Relaxed structures: Fm-3m Pt(100) on P4/nmm BiOF(001)

9 cells of Pt(100) on 5 of BiOF(001), with [01-1] along [120]; the film is strained by −0.1% and −0.1% in the plane and +0.3% along its normal. The learned potential PET-MAD placed the film on the substrate, for up to three pairs of terminations. DFT then relaxed up to 6 Å on each side of the interface, with the rest of the substrate held and the rest of the film rigid, and the same atoms of each slab alone.

The interface (Bi30F30O30Pt54), relaxed in r2SCAN+rVV10:
144
Lattice="3.7289 7.4578 0 -7.4578 3.7289 0 0 0 43.2" pbc="T T F"
F -5.457 3.902 7.354
F -1.728 3.902 7.354
F -5.457 7.631 7.354
F -1.728 7.631 7.354
F 2.001 7.631 7.354
Bi -0.102 1.746 8.178
Bi -3.831 5.475 8.178
Bi -0.102 5.475 8.178
Bi -3.831 9.204 8.178
Bi -0.102 9.204 8.178
O -1.885 1.847 9.486
O -3.744 3.707 9.485
O -0.016 3.707 9.485
O -5.613 5.576 9.486
O -1.885 5.576 9.486
O 1.844 5.576 9.486
O -3.744 7.436 9.485
O -0.016 7.436 9.485
O 3.713 7.435 9.485
O -1.885 9.305 9.486
Bi -5.639 3.669 10.774
Bi -1.91 3.669 10.774
Bi 1.819 3.669 10.774
Bi -1.91 7.398 10.774
Bi 1.819 7.398 10.774
F -3.68 1.938 11.647
F 0.049 1.938 11.647
F -3.68 5.666 11.647
F 0.049 5.666 11.647
F -3.68 9.395 11.647
F -5.593 3.729 13.527
F -1.864 3.729 13.527
F 1.864 3.729 13.527
F -1.864 7.458 13.527
F 1.864 7.458 13.527
Bi -3.729 1.864 14.377
Bi 0 1.864 14.377
Bi -3.729 5.593 14.377
Bi 0 5.593 14.377
Bi -3.729 9.322 14.377
O 0 0 15.675
O -1.864 1.864 15.675
O -3.729 3.729 15.675
O 0 3.729 15.675
O -5.593 5.593 15.675
O -1.864 5.593 15.675
O 1.864 5.593 15.675
O -3.729 7.458 15.675
O 0 7.458 15.675
O -1.864 9.322 15.675
Bi -5.593 3.729 16.972
Bi -1.864 3.729 16.972
Bi 1.864 3.729 16.972
Bi -1.864 7.458 16.972
Bi 1.864 7.458 16.972
F -3.729 1.864 17.822
F 0 1.864 17.822
F -3.729 5.593 17.822
F 0 5.593 17.822
F -3.729 9.322 17.822
F -5.574 3.74 19.691
F -1.873 3.726 19.713
F 1.858 3.716 19.689
F -1.862 7.442 19.687
F 1.855 7.483 19.688
Bi -3.712 1.864 20.543
Bi -0.005 1.883 20.542
Bi -3.74 5.572 20.541
Bi -0.03 5.597 20.544
Bi -3.733 9.318 20.53
O -0.006 0.011 21.802
O -5.6 5.593 21.813
O 1.847 5.591 21.798
O -3.732 7.445 21.803
O -0.006 7.458 21.812
O -1.857 9.324 21.805
O -1.853 1.865 21.864
O -3.734 3.713 21.867
O -0.006 3.744 21.859
O -1.886 5.593 21.864
Bi -5.64 3.726 23.119
Bi -1.867 3.728 23.135
Bi 1.862 7.414 23.119
Bi -5.56 7.461 23.119
Bi -1.874 7.496 23.119
F -3.741 9.322 23.719
F 0.141 1.907 23.9
F -3.893 5.568 23.901
F -0.031 5.742 23.894
F 0.031 9.164 23.905
Pt 0.626 2.536 26.154
Pt -1.871 3.743 26.152
Pt -4.368 4.937 26.154
Pt 1.888 4.982 26.223
Pt -0.674 6.241 26.157
Pt 3.095 7.431 26.221
Pt -3.119 7.504 26.222
Pt 0.655 8.705 26.152
Pt -1.914 9.955 26.22
Pt -1.269 1.875 28.123
Pt -3.744 3.129 28.124
Pt -6.218 4.377 28.138
Pt -0.016 4.352 28.127
Pt -2.493 5.604 28.128
Pt -5.001 6.828 28.136
Pt 1.211 6.86 28.138
Pt -1.24 8.077 28.137
Pt -3.744 9.332 28.184
Pt 0.596 2.495 30.088
Pt -1.881 3.739 30.09
Pt -4.36 4.982 30.089
Pt 1.841 4.986 30.089
Pt -0.638 6.218 30.088
Pt -3.131 7.461 30.089
Pt 3.095 7.474 30.09
Pt 0.604 8.72 30.088
Pt -1.875 9.948 30.089
Pt -1.26 1.875 32.032
Pt -3.746 3.117 32.032
Pt -6.232 4.36 32.032
Pt -0.017 4.36 32.032
Pt -2.503 5.603 32.032
Pt -4.989 6.846 32.032
Pt 1.226 6.846 32.032
Pt -1.26 8.089 32.032
Pt -3.746 9.332 32.032
Pt 0.605 2.496 33.997
Pt -1.881 3.739 33.997
Pt -4.367 4.982 33.997
Pt 1.848 4.982 33.997
Pt -0.638 6.225 33.997
Pt -3.124 7.468 33.997
Pt 3.091 7.468 33.997
Pt 0.605 8.711 33.997
Pt -1.881 9.954 33.997
Pt -1.259 1.876 35.913
Pt -3.745 3.119 35.913
Pt -6.231 4.362 35.913
Pt -0.016 4.362 35.913
Pt -2.502 5.605 35.913
Pt -4.988 6.848 35.913
Pt 1.227 6.848 35.913
Pt -1.259 8.091 35.913
Pt -3.745 9.334 35.913

The strained slab of Fm-3m Pt(100) alone (Pt54), relaxed in r2SCAN+rVV10:
54
Lattice="3.7289 7.4578 0 -7.4578 3.7289 0 0 0 23.04" pbc="T T F"
Pt 0.604 2.496 6.667
Pt -1.883 3.739 6.667
Pt -4.368 4.982 6.667
Pt 1.847 4.982 6.667
Pt -0.639 6.225 6.667
Pt -3.125 7.468 6.667
Pt 3.09 7.468 6.667
Pt 0.604 8.711 6.667
Pt -1.882 9.954 6.667
Pt -1.26 1.875 8.598
Pt -3.746 3.118 8.597
Pt -6.232 4.361 8.598
Pt -0.017 4.36 8.597
Pt -2.503 5.604 8.597
Pt -4.989 6.847 8.598
Pt 1.226 6.846 8.598
Pt -1.26 8.089 8.597
Pt -3.746 9.332 8.598
Pt 0.603 2.495 10.55
Pt -1.883 3.738 10.55
Pt -4.368 4.981 10.55
Pt 1.847 4.981 10.55
Pt -0.639 6.224 10.55
Pt -3.125 7.466 10.55
Pt 3.089 7.466 10.55
Pt 0.604 8.709 10.55
Pt -1.882 9.952 10.55
Pt -1.261 1.872 12.499
Pt -3.747 3.115 12.499
Pt -6.233 4.358 12.499
Pt -0.018 4.358 12.499
Pt -2.504 5.601 12.499
Pt -4.99 6.844 12.499
Pt 1.225 6.844 12.499
Pt -1.261 8.087 12.499
Pt -3.747 9.33 12.499
Pt 0.604 2.494 14.463
Pt -1.882 3.737 14.463
Pt -4.367 4.98 14.463
Pt 1.847 4.98 14.463
Pt -0.639 6.223 14.463
Pt -3.124 7.466 14.463
Pt 3.09 7.466 14.463
Pt 0.604 8.709 14.463
Pt -1.882 9.951 14.463
Pt -1.26 1.874 16.379
Pt -3.745 3.117 16.379
Pt -6.231 4.36 16.379
Pt -0.017 4.36 16.379
Pt -2.503 5.603 16.379
Pt -4.989 6.846 16.379
Pt 1.226 6.846 16.379
Pt -1.26 8.089 16.379
Pt -3.745 9.332 16.379
